Relaxed point defects in Fe5Ir4 (I4/mmm)

Each is one defect in a periodic cell, named by the atoms that it adds and removes. Nearby atoms may have rearranged, and its site needn't be the most stable one. Unless it was free, the lattice is the bulk crystal's, which may come from another functional.

One Fe vacancy (Fe39Ir32, net moment 2.1 μB), relaxed in r2SCAN:
71
Lattice="0 8.1254 7.1035 8.2301 0 -7.1035 16.4602 16.2508 -14.207" pbc="T T T"
Fe 21.963 16.251 -17.768
Fe 20.576 14.893 -15.987
Fe 20.576 17.608 -15.987
Fe 23.321 20.307 -15.971
Fe 16.46 10.832 -14.207
Fe 16.46 13.56 -14.207
Fe 19.166 16.251 -14.207
Ir 19.247 18.981 -14.207
Ir 21.907 18.98 -14.207
Ir 15.147 14.933 -12.489
Ir 17.773 14.933 -12.489
Ir 17.773 17.569 -12.489
Ir 15.128 9.454 -12.438
Fe 15.091 12.182 -12.443
Fe 20.575 20.314 -12.399
Ir 13.718 13.535 -10.68
Fe 16.46 13.554 -10.666
Fe 16.46 16.251 -10.669
Fe 16.46 18.948 -10.666
Ir 19.202 18.966 -10.68
Fe 13.733 8.125 -10.646
Ir 13.718 10.841 -10.631
Ir 19.202 21.661 -10.631
Fe 12.345 6.768 -8.884
Fe 12.345 9.483 -8.884
Fe 12.345 12.188 -8.911
Fe 15.091 12.195 -8.868
Ir 15.128 14.922 -8.873
Ir 15.128 17.579 -8.873
Ir 17.793 17.579 -8.873
Fe 17.83 20.307 -8.868
Ir 17.773 23.058 -8.821
Fe 8.23 2.691 -7.103
Fe 8.23 5.419 -7.103
Fe 8.23 8.125 -7.103
Fe 10.982 8.125 -7.103
Ir 11.014 10.855 -7.103
Ir 13.673 10.855 -7.103
Ir 11.017 13.521 -7.103
Ir 13.677 13.521 -7.103
Fe 13.708 16.251 -7.103
Ir 6.917 1.318 -5.386
Fe 6.861 4.069 -5.339
Ir 6.898 6.797 -5.334
Ir 9.563 6.797 -5.334
Ir 9.563 9.454 -5.334
Fe 9.6 12.182 -5.339
Fe 12.345 12.188 -5.296
Fe 12.346 14.893 -5.323
Fe 12.346 17.608 -5.323
Ir 5.488 2.716 -3.576
Ir 10.972 13.535 -3.576
Fe 10.958 16.251 -3.561
Ir 5.488 5.41 -3.527
Fe 8.23 5.428 -3.541
Fe 8.23 8.125 -3.538
Fe 8.23 10.822 -3.541
Ir 10.972 10.841 -3.527
Fe 4.115 4.063 -1.808
Fe 9.6 12.195 -1.764
Ir 9.563 14.922 -1.769
Ir 6.917 6.808 -1.718
Ir 6.917 9.443 -1.718
Ir 9.543 9.443 -1.718
Ir 2.783 5.396 0
Ir 5.443 5.395 0
Fe 5.524 8.125 0
Fe 1.37 4.069 1.764
Fe 4.115 6.768 1.78
Fe 4.115 9.483 1.78
Fe 2.728 8.125 3.561
